Relaxed crystal structures

Pu2Pt3Au (R-3m), relaxed in PBE:
{"group": "R-3m", "cell": {"a": 5.533, "c": 13.412}, "sites": [["Pu", "6c", 0, 0, 0.3773], ["Au", "3a", 0, 0, 0], ["Pt", "9d", 0.5, 0, 0.5]]}
